Relaxed crystal structures

Ru2Si3 (P-4c2), relaxed in r2SCAN+rVV10:
{"group": "P-4c2", "cell": {"a": 5.558, "c": 8.846}, "sites": [["Ru", "2a", 0, 0, 0.25], ["Ru", "2d", 0.5, 0.5, 0], ["Ru", "4i", 0, 0.5, 0.1277], ["Si", "4e", 0.3289, 0.3289, 0.25], ["Si", "8j", 0.1441, 0.2962, 0.9071]]}
